Relaxed structures from a DFT study of an O vacancy near the interface of amorphous HfO2 on amorphous Al2O3

They can include metastable forms and reference structures, such as a clean host or a free molecule. Learned potentials proposed many of the starting structures, and made any amorphous part.

A periodic cell (Al52Hf40O157, charge -2), relaxed in r2SCAN:
249
Lattice="11 0 0 0 11 0 0 0 23.3476" pbc="T T T"
Al 7.78 5.699 -0.001
O 0.765 4.526 0.143
Hf 0.032 6.575 0.204
Hf 4.698 2.248 0.42
O 9.708 3.062 0.524
O 3.751 5.447 0.506
O 7.226 7.283 0.539
Hf 1.385 9.441 0.482
O 2.528 0.201 0.686
Hf 8.206 1.841 0.833
Hf 8.065 8.967 1.11
Hf 4.361 9.967 1.082
O 1.733 7.453 1.156
O 10.119 8.266 1.17
O 4.455 7.801 1.304
O 8.651 0.004 1.501
O 7.449 4.976 1.597
O 1.009 1.943 1.724
O 6.332 9.832 1.814
O 5.059 3.779 1.909
Hf 5.246 5.843 1.926
O 10.139 5.634 2.018
O 4.469 1.259 2.082
Hf 0.079 3.77 2.143
O 1.052 9.729 2.533
O 7.105 1.812 2.642
Hf 2.457 0.753 2.853
Hf 2.806 8.19 2.924
O 1.643 4.416 3.047
O 3.681 10.099 3.034
Hf 10.67 8.278 3.17
O 8.446 9.02 3.187
Hf 8.425 5.256 3.308
O 3.838 6.381 3.31
Hf 7.356 10.903 3.35
O 9.525 3.468 3.51
O 6.587 6.465 3.512
Hf 5.29 2.713 3.624
O 1.164 7.109 3.71
O 3.494 1.931 4.193
O 9.391 6.947 4.213
O 7.056 3.94 4.357
O 8.961 0.55 4.495
O 1.27 0.906 4.485
O 4.488 4.337 4.529
Hf 2.527 5.339 4.538
Hf 7.435 7.942 4.734
O 6.373 9.786 4.784
Hf 8.372 2.495 5.03
O 3.109 8.481 5.016
O 10.752 9.144 5.012
Hf 10.761 0.109 5.472
O 1.899 3.615 5.576
Hf 5.668 5.582 5.644
O 7.701 6.066 5.785
O 5.704 7.612 5.847
Hf 4.553 9.31 5.931
O 4.149 0.316 6.1
Hf 2.6 1.715 6.094
O 10.028 5.108 6.131
O 1.285 6.116 6.082
Hf 10.486 7.218 6.1
O 10.29 2.091 6.192
O 8.553 8.593 6.247
O 3.783 5.86 6.507
O 1.399 0.061 6.858
O 8.082 3.19 6.893
O 4.312 2.858 7.005
Hf 0.624 4.183 7.003
Hf 5.602 1.255 7.225
O 7.682 0.849 7.397
O 0.868 8.244 7.352
O 9.862 10.651 7.412
O 6.249 5.029 7.54
Hf 8.39 5.122 7.478
Hf 7.866 9.856 7.548
Hf 2.532 7.001 7.63
O 5.834 10.143 7.72
O 1.586 2.484 7.844
O 3.667 8.736 7.828
O 9.567 6.927 7.877
Hf 9.381 1.819 8.041
O 10.043 3.818 8.417
O 1.468 5.389 8.419
Hf 0.618 9.976 8.357
Hf 4.837 4.073 8.604
O 3.839 0.831 8.695
O 5.975 2.397 8.928
O 4.084 5.933 9.31
O 8.35 9.265 9.348
O 10.976 0.857 9.367
Hf 4.258 9.95 9.396
O 8.346 5.489 9.548
Hf 2.174 1.693 9.611
O 3.155 3.546 9.706
O 2.097 10.362 9.755
Hf 9.415 7.352 9.859
O 10.959 8.71 9.931
O 8.821 2.186 9.976
O 2.212 7.351 9.968
O 5.766 8.469 10.016
Hf 2.146 5.261 10.293
O 5.83 10.972 10.428
Hf 9.553 4.056 10.492
O 0.756 3.794 10.551
O 5.585 4.014 10.795
Hf 5.556 1.925 10.868
Hf 4.498 7.164 10.871
O 10.521 6.061 10.996
Hf 7.218 9.618 11.047
O 3.627 8.993 11.245
Hf 10.165 0.85 11.272
O 3.681 1.528 11.261
Hf 1.508 8.911 11.343
O 8.352 7.884 11.487
O 1.248 1.455 11.595
O 8.229 0.277 11.762
O 8.228 4.444 12.038
Al 6.497 4.779 12.041
O 3.192 5.954 12.02
O 6.115 6.518 12.025
O 10.127 2.698 12.104
O 10.948 10.124 12.102
Al 0.833 3.183 12.219
Al 2.708 1.216 12.728
O 6.444 2.076 12.688
Al 10.728 6.283 12.757
O 1.098 7.458 12.838
Al 7.465 7.343 12.965
O 6.816 9.104 12.994
O 0.605 4.776 13.097
O 2.106 10.453 13.196
Al 8.1 1.332 13.313
O 2.211 2.918 13.353
O 9.051 6.346 13.551
Al 2.721 6.613 13.628
O 4.214 0.653 13.66
O 9.795 0.724 13.691
O 6.566 4.607 13.835
Al 8.353 4.54 13.948
Al 0.312 10.662 13.86
O 3.525 8.195 13.999
Al 5.605 1.546 14.19
Al 3.552 10.013 14.245
O 8.609 2.807 14.29
O 7.005 0.478 14.519
O 4.356 5.878 14.499
Al 1.508 4.068 14.669
O 6.745 7.299 14.732
Al 6.828 9.716 14.661
O 0.854 1.184 14.874
Al 10.199 2.098 14.908
Al 4.89 7.541 15.021
Al 5.384 4.625 15.12
O 1.93 5.817 15.062
O 10.818 9.619 15.206
O 10.821 3.782 15.327
O 5.172 9.499 15.283
O 5.215 2.826 15.36
O 8.225 9.167 15.602
O 8.412 5.188 15.774
O 3.029 10.756 15.769
Al 8.208 7.28 15.868
Al 2.184 1.308 16.032
O 2.388 3.17 15.979
O 9.983 7.054 16.185
O 9.64 1.192 16.322
Al 10.227 5.146 16.416
Al 9.325 10.393 16.354
Al 0.056 8.432 16.494
O 4.345 7.384 16.692
Al 2.234 6.211 16.804
O 5.868 4.877 16.866
Al 4.362 10.269 16.974
Al 5.499 2.395 17.123
O 1.626 7.886 17.126
O 5.263 0.732 17.202
Al 7.652 4.611 17.318
O 0.703 5.455 17.334
O 7.243 2.811 17.351
O 7.388 7.171 17.478
Al 8.515 1.625 17.578
O 10.359 9.675 17.632
O 8.021 10.946 17.611
O 2.49 1.517 17.735
Al 2.544 3.354 17.776
Al 5.651 7.631 17.82
O 9.562 4.297 17.885
O 3.202 5.158 17.861
O 5.588 9.354 18.043
O 2.987 10.037 18.178
O 4.412 3.15 18.38
Al 4.915 4.969 18.438
Al 2.154 8.617 18.66
Al 6.958 10.195 18.76
O 1.171 3.511 18.938
Al 0.155 5.026 19.025
O 9.161 2.01 19.139
O 7.639 5.094 19.052
Al 2.727 0.476 19.241
O 5.361 6.562 19.155
Al 10.736 10.34 19.25
Al 8.06 6.933 19.25
O 9.797 6.764 19.394
O 7.789 8.829 19.524
O 0.901 0.598 19.554
Al 8.834 3.802 19.581
O 0.711 8.932 19.644
O 1.183 6.224 19.894
O 3.125 7.884 19.89
O 6.775 0.406 20.11
Al 1.036 2.278 20.21
O 5.38 4.413 20.235
O 2.788 1.974 20.261
Al 4.012 3.19 20.386
Al 0.028 7.484 20.396
O 9.538 10.762 20.441
O 10.28 4.221 20.524
O 3.832 10.626 20.496
Al 8.337 1.242 20.573
Al 2.737 6.291 20.754
O 7.872 3.008 20.862
Al 5.774 6.065 20.966
O 7.323 6.953 20.966
O 3.012 4.508 21.101
Al 4.038 8.858 21.106
Al 7.344 8.689 21.246
Al 5.322 0.263 21.272
O 5.114 2.212 21.387
O 5.736 9.348 21.437
Al 6.42 3.454 21.647
O 4.371 6.935 21.684
O 0.507 2.418 21.91
O 10.936 7.966 22.079
Al 9.683 10.627 22.208
O 8.594 1.018 22.339
Al 10.393 3.864 22.355
O 6.433 5.069 22.374
O 1.959 6.349 22.367
O 8.443 9.357 22.462
O 9.428 5.465 22.72
O 3.127 8.928 22.674
Al 2.509 4.56 22.884
O 5.103 0.342 23.036
O 0.238 10.982 22.95
O 2.837 2.793 23.216
Al 1.35 1.512 23.338
O 6.639 2.68 23.293
Al 3.321 7.152 23.341

A periodic cell (Al52Hf40O157, charge -1, net moment 1 μB), relaxed in r2SCAN:
249
Lattice="11 0 0 0 11 0 0 0 23.3476" pbc="T T T"
Al 3.321 7.189 0.046
O 0.767 4.548 0.14
Hf 0.043 6.59 0.267
Hf 1.213 9.553 0.342
Hf 4.716 2.305 0.437
O 2.421 0.208 0.484
O 9.691 3.093 0.496
O 3.764 5.476 0.547
O 7.087 7.287 0.598
Hf 8.198 1.84 0.797
Hf 4.528 10.02 1.016
Hf 8.032 8.974 1.147
O 1.728 7.65 1.184
O 9.997 8.211 1.173
O 4.418 7.832 1.372
O 8.581 10.97 1.43
O 7.48 5 1.57
O 1.005 1.975 1.657
Hf 5.373 5.801 1.874
O 6.276 9.819 1.927
O 4.379 1.123 1.961
O 5.074 3.741 1.95
O 10.189 5.637 1.994
Hf 0.096 3.795 2.145
O 0.775 9.976 2.295
O 7.122 1.828 2.573
O 3.323 9.922 2.606
Hf 2.339 0.751 2.742
O 1.658 4.45 3.058
Hf 2.912 7.971 3.107
Hf 10.636 8.453 3.15
O 8.414 9.032 3.214
Hf 8.458 5.269 3.305
O 3.933 6.25 3.369
O 9.57 3.493 3.497
O 6.63 6.461 3.504
Hf 7.323 10.981 3.472
Hf 5.369 2.512 3.636
O 1.147 7.31 3.733
O 3.493 1.791 4.124
O 9.458 6.955 4.163
O 7.102 3.95 4.329
O 1.266 0.877 4.437
O 9.01 0.632 4.486
O 4.549 4.142 4.648
Hf 2.69 5.053 4.637
Hf 7.542 7.911 4.784
O 3.316 8.586 4.942
Hf 8.429 2.554 5.049
O 10.747 9.221 4.989
O 6.686 9.826 5.201
Hf 10.765 0.158 5.476
O 1.907 3.448 5.565
Hf 5.751 5.508 5.605
O 7.779 6.005 5.741
O 5.778 7.56 5.822
O 1.376 6.002 6.023
Hf 10.575 7.136 6.042
O 4.245 0.261 6.099
Hf 2.66 1.592 6.083
O 10.075 5.032 6.071
Hf 4.703 9.267 6.108
O 10.355 2.124 6.244
O 8.719 8.428 6.307
O 3.851 5.832 6.475
O 1.442 0.007 6.821
O 8.101 3.163 6.921
O 4.332 2.804 7.04
Hf 0.627 4.074 6.994
Hf 5.637 1.232 7.285
O 0.949 8.194 7.28
O 7.702 0.825 7.424
Hf 7.883 9.824 7.412
O 9.877 10.633 7.384
O 6.289 4.998 7.513
Hf 8.448 5.09 7.474
Hf 2.56 6.912 7.644
O 1.63 2.406 7.841
O 5.854 10.114 7.821
O 9.735 6.783 7.868
O 3.713 8.663 7.855
Hf 9.394 1.783 8.072
Hf 0.633 9.924 8.32
O 10.065 3.799 8.423
O 1.516 5.292 8.384
Hf 4.872 4.053 8.61
O 3.872 0.79 8.705
O 6.009 2.38 8.963
O 8.309 9.182 9.239
O 4.102 5.912 9.291
O 10.98 0.809 9.356
Hf 4.276 9.917 9.446
O 8.338 5.476 9.527
Hf 2.197 1.654 9.614
O 3.182 3.511 9.702
O 2.102 10.322 9.727
Hf 9.411 7.325 9.808
O 2.176 7.293 9.922
O 10.951 8.694 9.882
O 8.842 2.177 9.982
O 5.767 8.446 10.045
Hf 2.159 5.221 10.283
Hf 9.558 4.054 10.503
O 5.815 10.947 10.486
O 0.759 3.785 10.556
O 5.582 4.006 10.807
Hf 5.554 1.908 10.893
Hf 4.519 7.12 10.877
O 10.503 6.05 10.987
Hf 7.256 9.599 11.001
O 3.6 8.929 11.241
Hf 10.182 0.84 11.271
O 3.679 1.501 11.268
Hf 1.489 8.87 11.313
O 8.369 7.871 11.458
O 1.253 1.448 11.595
O 8.245 0.264 11.743
O 8.232 4.438 12.043
O 3.186 5.941 12.012
O 6.128 6.499 12.028
O 10.131 2.694 12.104
Al 6.501 4.758 12.056
O 10.962 10.104 12.088
Al 0.835 3.177 12.225
Al 2.708 1.214 12.742
O 6.457 2.077 12.696
Al 10.717 6.276 12.746
O 1.092 7.446 12.82
Al 7.479 7.345 12.947
O 6.84 9.1 12.964
O 0.596 4.772 13.103
O 2.108 10.463 13.214
Al 8.112 1.322 13.306
O 2.211 2.921 13.358
O 9.046 6.348 13.55
Al 2.711 6.614 13.621
O 4.222 0.658 13.668
O 9.807 0.72 13.679
O 6.566 4.595 13.849
Al 0.321 10.658 13.855
Al 8.354 4.538 13.96
O 3.511 8.197 14.001
Al 5.617 1.543 14.198
O 8.617 2.803 14.287
Al 3.553 10.019 14.257
O 7.013 0.467 14.514
O 4.351 5.871 14.485
Al 6.822 9.699 14.637
Al 1.502 4.084 14.673
O 6.735 7.313 14.723
O 0.853 1.195 14.879
Al 10.205 2.105 14.905
Al 4.878 7.538 15.011
Al 5.371 4.618 15.122
O 1.924 5.836 15.068
O 10.815 9.624 15.202
O 10.82 3.796 15.35
O 5.165 9.501 15.275
O 5.215 2.814 15.379
O 8.216 9.171 15.599
O 8.409 5.197 15.78
O 3.036 10.785 15.782
Al 8.197 7.292 15.864
Al 2.177 1.333 16.038
O 2.39 3.193 15.984
O 9.971 7.07 16.195
O 9.636 1.2 16.316
Al 9.312 10.403 16.339
Al 10.234 5.175 16.427
Al 0.049 8.445 16.497
O 4.308 7.361 16.682
Al 2.256 6.253 16.806
O 5.843 4.891 16.872
Al 4.339 10.3 16.988
Al 5.496 2.409 17.147
O 1.62 7.922 17.147
O 5.273 0.739 17.273
Al 7.629 4.656 17.32
O 7.242 2.844 17.36
O 0.707 5.509 17.355
O 7.362 7.17 17.471
Al 8.506 1.643 17.56
O 10.34 9.689 17.626
O 8.006 10.964 17.601
O 2.468 1.547 17.747
Al 2.529 3.386 17.778
Al 5.62 7.63 17.807
O 9.569 4.368 17.919
O 3.185 5.179 17.885
O 5.538 9.351 18.02
O 2.968 10.071 18.207
O 4.398 3.169 18.402
Al 4.896 4.987 18.448
Al 2.12 8.657 18.684
Al 6.893 10.232 18.712
O 1.155 3.554 18.944
Al 0.145 5.067 19.038
O 9.151 2.041 19.123
O 7.614 5.129 19.058
O 5.322 6.591 19.168
Al 10.691 10.372 19.233
Al 2.689 0.511 19.255
Al 8.019 6.966 19.262
O 9.747 6.859 19.487
O 7.673 8.845 19.512
O 0.855 0.631 19.557
Al 8.815 3.834 19.57
O 0.678 8.983 19.666
O 3.066 7.934 19.949
O 1.128 6.261 19.973
O 6.71 0.436 20.074
Al 0.994 2.312 20.19
O 2.748 2.008 20.277
O 5.351 4.444 20.257
Al 3.975 3.225 20.399
O 9.443 10.758 20.387
Al 8.276 1.275 20.521
O 10.251 4.243 20.537
Al 0.005 7.558 20.465
O 3.784 10.662 20.547
O 7.822 3.036 20.822
Al 2.699 6.333 20.797
Al 5.728 6.096 20.98
O 7.282 6.97 20.996
O 2.99 4.556 21.128
Al 7.267 8.707 21.23
Al 3.992 8.902 21.151
Al 5.302 0.311 21.259
O 5.07 2.249 21.418
O 5.681 9.382 21.497
Al 6.395 3.492 21.642
O 4.34 6.982 21.72
O 0.493 2.449 21.899
Al 9.532 10.617 22.147
O 0.051 8.107 22.166
O 8.492 1.024 22.283
Al 10.384 3.907 22.353
O 6.397 5.102 22.398
O 1.957 6.392 22.44
O 8.375 9.309 22.461
O 9.444 5.569 22.715
O 3.153 8.987 22.794
Al 2.521 4.599 22.909
O 0.081 10.967 22.855
O 5.223 0.387 23.04
O 2.849 2.837 23.222
Al 1.368 1.598 23.266
O 6.648 2.731 23.282
Al 7.77 5.771 23.315

A periodic cell (Al52Hf40O157, charge +1, net moment 1 μB), relaxed in r2SCAN:
249
Lattice="11 0 0 0 11 0 0 0 23.3476" pbc="T T T"
Al 3.335 7.204 0.015
O 0.779 4.571 0.087
Hf 0.066 6.617 0.172
Hf 4.726 2.337 0.406
Hf 1.224 9.551 0.356
O 2.439 0.213 0.527
O 9.697 3.129 0.471
O 3.775 5.502 0.536
O 7.109 7.297 0.653
Hf 8.209 1.88 0.809
Hf 4.571 10.033 0.985
O 10.062 8.293 1.105
Hf 8.075 8.986 1.114
O 1.727 7.631 1.198
O 4.445 7.864 1.339
O 8.64 0.017 1.521
O 7.527 5.01 1.549
O 1.024 1.987 1.661
Hf 5.385 5.897 1.844
O 5.097 3.816 1.942
O 6.334 9.856 1.913
O 4.396 1.222 1.982
Hf 0.167 3.854 2.046
O 10.292 5.796 2.009
O 0.901 9.836 2.372
O 7.025 1.746 2.593
O 3.45 9.983 2.62
Hf 2.388 0.777 2.745
O 1.723 4.422 3.012
Hf 2.936 8.04 3.077
Hf 10.727 8.209 3.064
O 8.494 9.01 3.184
O 9.628 3.516 3.337
Hf 8.451 5.266 3.278
O 3.955 6.327 3.354
Hf 7.52 10.955 3.415
O 6.653 6.459 3.504
Hf 5.325 2.696 3.592
O 1.276 7.143 3.787
O 3.55 1.838 4.143
O 9.455 6.913 4.202
O 7.191 3.882 4.337
O 1.295 0.898 4.44
O 9.051 0.754 4.521
O 4.538 4.249 4.628
Hf 2.571 5.202 4.611
Hf 7.531 7.93 4.761
O 3.234 8.679 4.92
O 10.774 9.139 4.895
Hf 8.816 2.783 5.11
O 6.713 9.882 5.077
Hf 10.828 0.07 5.463
O 1.937 3.514 5.568
Hf 5.663 5.602 5.658
O 7.707 6.049 5.81
O 5.755 7.65 5.787
O 9.829 4.552 5.879
Hf 10.534 7.264 6.039
O 4.263 0.294 6.103
Hf 2.67 1.638 6.083
O 1.127 5.934 6.06
Hf 4.604 9.282 6.13
O 10.429 2.043 6.321
O 8.708 8.436 6.297
O 3.724 6 6.386
O 1.439 10.991 6.809
O 8.01 3.026 6.956
Hf 0.567 4.008 6.99
O 4.361 2.795 7.099
O 0.88 8.245 7.26
Hf 7.831 9.79 7.44
O 9.845 10.613 7.357
Hf 5.545 1.173 7.494
O 6.197 4.988 7.519
Hf 8.36 4.997 7.454
O 7.61 0.752 7.647
Hf 2.421 6.927 7.678
O 1.654 2.395 7.833
O 9.76 6.61 7.783
O 5.801 10.021 7.816
O 3.627 8.658 7.862
Hf 9.337 1.727 8.118
O 10.014 3.754 8.42
O 1.55 5.196 8.356
Hf 0.602 9.974 8.364
O 3.881 0.736 8.737
Hf 4.864 4.035 8.736
O 5.998 2.379 9.085
O 8.275 9.091 9.215
O 4.089 5.909 9.342
O 10.969 0.799 9.365
O 8.306 5.439 9.503
Hf 4.253 9.834 9.491
Hf 2.182 1.665 9.649
O 3.156 3.5 9.736
O 1.995 7.251 9.822
Hf 9.387 7.263 9.767
O 2.089 10.312 9.755
O 10.882 8.706 9.852
O 8.84 2.136 10.021
O 5.766 8.417 10.078
Hf 2.099 5.227 10.289
O 0.743 3.735 10.536
Hf 9.546 4.018 10.518
O 5.809 10.908 10.491
O 5.537 3.982 10.896
Hf 4.598 7.035 10.938
Hf 5.563 1.854 10.994
O 10.501 6.019 10.961
Hf 7.274 9.57 11.017
O 3.553 8.802 11.202
Hf 10.181 0.823 11.317
O 3.668 1.474 11.261
Hf 1.441 8.819 11.285
O 8.396 7.829 11.437
O 1.254 1.431 11.606
O 8.24 0.239 11.767
O 3.16 5.961 11.991
O 10.14 2.687 12.122
O 8.241 4.406 12.063
Al 6.513 4.696 12.128
O 6.184 6.448 12.067
O 10.981 10.081 12.095
Al 0.848 3.161 12.228
Al 10.719 6.255 12.733
Al 2.719 1.198 12.758
O 6.493 2.083 12.758
O 1.08 7.435 12.805
Al 7.532 7.314 12.96
O 6.876 9.068 12.961
O 0.636 4.772 13.069
O 2.133 10.465 13.242
Al 8.135 1.303 13.352
O 2.231 2.909 13.356
O 9.069 6.321 13.546
O 4.278 0.637 13.623
Al 2.71 6.623 13.615
O 9.844 0.712 13.672
O 6.591 4.556 13.908
Al 0.356 10.644 13.873
Al 8.382 4.515 14.005
O 3.539 8.188 13.988
Al 5.644 1.514 14.243
O 8.644 2.78 14.32
Al 3.591 10.016 14.263
O 7.038 0.432 14.539
O 4.375 5.843 14.467
Al 6.847 9.657 14.647
Al 1.528 4.096 14.666
O 6.764 7.315 14.73
O 0.883 1.195 14.89
Al 10.243 2.103 14.919
Al 4.895 7.511 15.003
O 1.943 5.848 15.06
Al 5.37 4.586 15.156
O 10.838 9.622 15.212
O 10.842 3.812 15.33
O 5.184 9.485 15.278
O 5.226 2.765 15.44
O 8.242 9.163 15.618
O 8.438 5.198 15.795
O 3.122 10.851 15.776
Al 8.219 7.294 15.887
Al 2.208 1.363 16.041
O 2.415 3.215 15.98
O 9.993 7.069 16.203
O 9.678 1.203 16.33
Al 10.268 5.188 16.429
Al 9.327 10.406 16.358
Al 0.066 8.445 16.506
O 4.301 7.321 16.669
Al 2.313 6.272 16.799
O 5.862 4.893 16.887
Al 4.363 10.316 17.007
O 1.645 7.931 17.144
Al 5.539 2.384 17.209
Al 7.65 4.678 17.335
O 0.756 5.508 17.341
O 5.366 0.702 17.422
O 7.277 2.858 17.386
O 7.365 7.164 17.476
Al 8.549 1.661 17.573
O 10.356 9.688 17.634
O 8.035 10.986 17.611
O 2.525 1.572 17.746
Al 2.556 3.41 17.774
Al 5.619 7.614 17.794
O 9.61 4.394 17.934
O 3.217 5.181 17.899
O 5.523 9.323 18.007
O 2.978 10.097 18.195
O 4.433 3.172 18.433
Al 4.926 4.987 18.462
Al 2.142 8.679 18.671
Al 6.836 10.303 18.668
O 1.191 3.557 18.947
Al 0.187 5.06 19.015
O 9.171 2.064 19.145
O 7.639 5.151 19.076
O 5.336 6.598 19.176
Al 10.71 10.395 19.225
Al 2.713 0.529 19.25
Al 8.014 7.012 19.266
O 0.878 0.652 19.538
O 9.734 6.941 19.489
O 7.622 8.898 19.495
Al 8.841 3.86 19.578
O 0.716 9.021 19.661
O 3.091 7.953 19.936
O 1.133 6.286 19.95
O 6.728 0.459 20.102
Al 1.02 2.317 20.189
O 2.773 2.012 20.299
O 5.386 4.458 20.273
Al 3.999 3.235 20.39
Al 0.022 7.598 20.425
O 9.477 10.789 20.402
Al 8.298 1.294 20.543
O 10.285 4.278 20.528
O 3.813 10.674 20.54
Al 2.712 6.354 20.759
O 7.878 3.066 20.872
Al 5.742 6.127 20.979
O 7.29 7.018 21.021
O 3.014 4.58 21.107
Al 4.003 8.922 21.148
Al 7.263 8.766 21.21
Al 5.316 0.338 21.264
O 5.093 2.279 21.435
Al 6.42 3.529 21.64
O 5.681 9.414 21.576
O 4.353 7.013 21.719
O 0.497 2.447 21.893
O 0.082 8.156 22.132
Al 9.573 10.636 22.147
O 8.507 1.028 22.33
Al 10.387 3.908 22.313
O 6.397 5.138 22.413
O 1.973 6.417 22.413
O 8.388 9.345 22.46
O 9.455 5.595 22.704
O 3.141 9.004 22.797
Al 2.545 4.619 22.877
O 0.101 10.997 22.905
O 5.228 0.438 23.05
O 2.853 2.857 23.216
Al 1.371 1.591 23.264
O 6.666 2.772 23.303
Al 7.786 5.799 23.292

A periodic cell (Al52Hf40O157, charge -2, net moment 2 μB), relaxed in r2SCAN:
249
Lattice="11 0 0 0 11 0 0 0 23.3476" pbc="T T T"
Al 3.324 7.188 0.047
O 0.77 4.546 0.138
Hf 0.043 6.585 0.279
Hf 1.21 9.547 0.336
Hf 4.717 2.306 0.443
O 2.419 0.202 0.476
O 9.691 3.091 0.491
O 3.767 5.472 0.538
O 7.095 7.284 0.602
Hf 8.194 1.841 0.799
Hf 4.52 10.023 1.017
Hf 8.029 8.976 1.143
O 1.733 7.646 1.178
O 9.991 8.202 1.171
O 4.418 7.829 1.374
O 8.596 10.969 1.412
O 7.477 4.987 1.579
O 1.007 1.973 1.651
Hf 5.362 5.793 1.887
O 6.274 9.823 1.914
O 4.366 1.115 1.957
O 5.065 3.737 1.956
O 10.183 5.62 1.99
Hf 0.089 3.786 2.153
O 0.764 9.972 2.281
O 7.084 1.804 2.539
O 3.312 9.915 2.604
Hf 2.331 0.748 2.745
O 1.648 4.454 3.057
Hf 2.899 7.964 3.11
Hf 10.616 8.467 3.154
O 8.402 9.026 3.208
Hf 8.447 5.244 3.325
O 3.911 6.238 3.361
O 9.562 3.465 3.493
O 6.614 6.442 3.503
Hf 7.312 10.98 3.482
Hf 5.368 2.501 3.644
O 1.125 7.316 3.723
O 3.484 1.79 4.118
O 9.442 6.94 4.146
O 7.098 3.92 4.329
O 1.251 0.87 4.43
O 9.007 0.623 4.474
O 4.542 4.135 4.655
Hf 2.679 5.036 4.652
Hf 7.525 7.892 4.774
O 3.3 8.577 4.941
O 10.732 9.226 4.983
Hf 8.425 2.533 5.08
O 6.677 9.805 5.196
Hf 10.756 0.161 5.489
O 1.883 3.429 5.551
Hf 5.729 5.497 5.635
O 7.76 5.982 5.737
O 5.768 7.55 5.822
O 10.047 4.98 6.037
O 1.348 5.985 6.017
Hf 10.557 7.108 6.026
O 4.243 0.247 6.077
Hf 2.66 1.585 6.094
Hf 4.683 9.25 6.123
O 10.325 2.094 6.272
O 8.722 8.394 6.278
O 3.824 5.843 6.463
O 1.433 0 6.813
O 8.065 3.143 6.94
O 4.33 2.795 7.049
Hf 0.598 4.038 6.999
Hf 5.611 1.202 7.314
O 0.925 8.195 7.263
O 7.669 0.8 7.363
Hf 7.87 9.786 7.383
O 9.857 10.594 7.394
O 6.264 4.993 7.532
Hf 8.436 5.057 7.476
Hf 2.513 6.907 7.65
O 1.659 2.402 7.822
O 9.766 6.716 7.845
O 5.834 10.088 7.814
O 3.696 8.642 7.865
Hf 9.343 1.724 8.127
Hf 0.614 9.926 8.321
O 10.056 3.766 8.426
O 1.532 5.242 8.366
Hf 4.856 4.035 8.649
O 3.854 0.743 8.675
O 5.983 2.36 8.981
O 8.186 8.906 9.104
O 0.026 0.877 9.321
O 4.089 5.915 9.315
O 8.327 5.452 9.523
Hf 4.289 9.885 9.465
Hf 2.194 1.641 9.607
O 3.163 3.51 9.719
O 2.087 10.297 9.737
Hf 9.387 7.286 9.775
O 2.051 7.27 9.867
O 10.893 8.723 9.864
O 8.731 2.225 9.974
O 5.775 8.454 10.076
Hf 2.129 5.229 10.29
O 5.854 10.94 10.448
Hf 9.554 4.023 10.512
O 0.742 3.78 10.56
O 5.6 4 10.818
Hf 5.623 1.882 10.928
Hf 4.593 7.094 10.89
Hf 7.389 9.669 10.941
O 10.506 6.039 10.986
Hf 10.113 0.737 11.223
O 3.728 1.481 11.244
O 3.568 8.859 11.214
Hf 1.457 8.831 11.27
O 8.416 7.901 11.455
O 1.268 1.425 11.569
O 8.165 0.355 11.869
O 3.182 5.962 12.001
O 6.174 6.484 12.043
O 10.101 2.63 12.065
O 8.253 4.448 12.076
Al 6.52 4.731 12.089
O 10.949 10.08 12.114
Al 0.804 3.123 12.209
Al 2.723 1.213 12.707
Al 10.713 6.262 12.737
O 6.449 2.167 12.755
O 1.092 7.429 12.82
Al 7.506 7.391 12.927
O 6.889 9.138 12.941
O 0.56 4.736 13.104
O 2.116 10.487 13.228
O 2.206 2.912 13.338
Al 8.133 1.378 13.364
O 9.057 6.374 13.565
Al 2.712 6.639 13.608
O 4.24 0.67 13.654
O 9.803 0.714 13.755
O 6.583 4.61 13.888
Al 0.329 10.677 13.857
Al 8.373 4.572 13.978
O 3.521 8.215 14.002
Al 5.614 1.569 14.215
O 8.657 2.843 14.328
Al 3.565 10.04 14.252
O 4.362 5.886 14.481
O 7.01 0.513 14.561
Al 6.846 9.735 14.61
Al 1.505 4.087 14.65
O 6.749 7.339 14.715
O 0.871 1.213 14.896
Al 10.233 2.116 14.939
Al 4.897 7.557 14.998
Al 5.371 4.632 15.137
O 1.93 5.843 15.053
O 10.844 9.642 15.217
O 5.186 9.52 15.267
O 5.208 2.824 15.415
O 10.848 3.806 15.384
O 8.233 9.197 15.593
O 8.43 5.219 15.795
O 3.075 10.818 15.783
Al 8.212 7.318 15.851
Al 2.203 1.358 16.029
O 2.414 3.214 15.972
O 9.984 7.088 16.204
Al 9.336 10.426 16.33
O 9.677 1.224 16.36
Al 10.252 5.194 16.435
Al 0.06 8.46 16.503
O 4.315 7.371 16.669
Al 2.273 6.267 16.789
O 5.855 4.914 16.882
Al 4.358 10.31 16.987
O 1.634 7.934 17.146
Al 5.511 2.41 17.171
O 5.298 0.739 17.342
Al 7.638 4.681 17.325
O 7.254 2.864 17.374
O 0.727 5.529 17.358
O 7.374 7.185 17.465
Al 8.52 1.661 17.572
O 10.343 9.697 17.632
O 8.016 10.985 17.598
O 2.487 1.567 17.741
Al 2.538 3.406 17.766
Al 5.63 7.632 17.793
O 9.592 4.392 17.936
O 3.198 5.192 17.875
O 5.541 9.349 18.014
O 2.974 10.082 18.2
O 4.407 3.184 18.409
Al 4.904 5 18.452
Al 2.129 8.669 18.684
Al 6.882 10.262 18.693
O 1.171 3.564 18.941
Al 0.16 5.074 19.035
O 9.163 2.059 19.134
O 7.626 5.15 19.062
Al 2.699 0.523 19.245
O 5.327 6.604 19.163
Al 10.696 10.383 19.235
Al 8.026 6.994 19.256
O 0.864 0.643 19.543
O 9.75 6.892 19.497
O 7.673 8.875 19.498
Al 8.825 3.855 19.578
O 0.691 8.997 19.671
O 3.073 7.941 19.948
O 1.133 6.273 19.973
O 6.714 0.45 20.074
Al 1.002 2.32 20.186
O 2.756 2.013 20.276
O 5.356 4.458 20.259
Al 3.981 3.232 20.394
O 9.454 10.775 20.392
Al 8.28 1.288 20.522
O 10.266 4.256 20.541
Al 0.015 7.572 20.471
O 3.787 10.669 20.542
O 7.828 3.052 20.824
Al 2.706 6.34 20.797
Al 5.74 6.11 20.978
O 7.283 6.995 20.981
O 2.992 4.56 21.121
Al 7.271 8.729 21.215
Al 3.997 8.909 21.15
Al 5.304 0.322 21.257
O 5.077 2.257 21.411
O 5.684 9.393 21.494
Al 6.399 3.502 21.644
O 4.345 6.986 21.717
O 0.497 2.45 21.893
O 0.064 8.114 22.174
Al 9.528 10.629 22.154
O 8.485 1.033 22.282
Al 10.389 3.91 22.355
O 6.414 5.115 22.391
O 1.961 6.39 22.437
O 8.377 9.316 22.454
O 9.446 5.571 22.717
O 3.157 8.986 22.791
Al 2.522 4.598 22.905
O 0.083 10.974 22.851
O 5.219 0.391 23.037
O 2.852 2.835 23.215
Al 1.369 1.593 23.262
O 6.646 2.739 23.278
Al 7.777 5.764 23.336
